Crystal record: LaRhPtSi2 (P4/nmm)

This crystal was built from LaIrPtSi2 (P4/nmm; itself a constructed crystal) by replacing Ir by Rh.

How was it computed?
We optimised the atoms and lattice with plane-wave r2SCAN in our DFT code, keeping the symmetry. For comparison we relaxed it with the hybrid HSE06 (our DFT code) and PBEsol (our DFT code).

Computing times, on virtual CPUs of a shared Intel Xeon server
Method | k-points | One run
r2SCAN (our DFT code) | 8×8×3 | 3.3 min on 1 CPU
r2SCAN (VASP) | 8×8×3 | not given
PBEsol (our DFT code) | 8×8×3 | 2.1 min on 1 CPU
r2SCAN+rVV10 (our DFT code) | 8×8×3 | 80 s on 1 CPU
HSE06 (our DFT code) | 8×8×3 | 2.3 min on 6 CPUs
HSE03 (our DFT code) | 8×8×3 | 2 min on 6 CPUs
PBEsol+DMFT (w2dynamics) | 8×8×4 | not given
One run is the wall time to compute the 10-atom cell from scratch, at fixed geometry with those k-points, plus any analysis of its bands, orbitals and charges, which differs between methods. DMFT's k-points and times are for primitive cells, which can have fewer atoms, and one run covers its bands and all the iterations of its loop.

HSE06 tends to make a metal's bands too wide and its moments too large, so a GGA is often nearer to measurement. The density of states is a broadened average over interpolated bands, and can be 20% or more from the value at the Fermi level itself.

Where are the atoms?
The crystal is tetragonal (P4/nmm). Its primitive cell in extended XYZ format, in Å:
10
Lattice="4.2312 0 0 0 4.2312 0 0 0 9.9876" pbc="T T T"
Si 0 0 4.994
Si 2.116 2.116 4.994
Si 2.116 0 8.759
Si 0 2.116 1.229
La 2.116 0 2.555
La 0 2.116 7.432
Rh 0 0 0
Rh 2.116 2.116 0
Pt 2.116 0 6.227
Pt 0 2.116 3.761

What does the calculation predict?
Property | Method and value
Formation energy (eV/atom) | r2SCAN gives −1.191, HSE06 gives −1.295, PBEsol gives −1.163
Volume per atom (Å³) | r2SCAN gives 17.88, HSE06 gives 17.68, PBEsol gives 17.50
Bulk modulus (GPa) | r2SCAN gives 153, PBEsol gives 159
Density of states at E_F (states/eV per atom) | r2SCAN gives 0.37, HSE06 gives 0.28, PBEsol gives 0.41
Shear modulus (GPa) | r2SCAN gives 75, PBEsol gives 75
Debye temperature from elasticity (K) | r2SCAN gives 364, PBEsol gives 361

It has no band gap in r2SCAN. It has none in HSE06 or HSE03 either. The machine-learned potential SevenNet-l3i5 disagrees on the shear modulus, giving 43 GPa. VdW-DF2 in the program VASP disagrees on the volume per atom, giving 19.54 Å³. Dynamical mean-field theory (PBEsol+DMFT in w2dynamics; U = 4.5 eV and J = 0.67 eV on Rh d; no 4f states) describes the paramagnet at 600 K. Such results depend on U and J. The paramagnet is a Fermi liquid. It has a mass enhancement of 1.0 and no large unscreened d moment.

What is known of its stability?
At 0 K, PBEsol finds no imaginary vibration at the zone centre.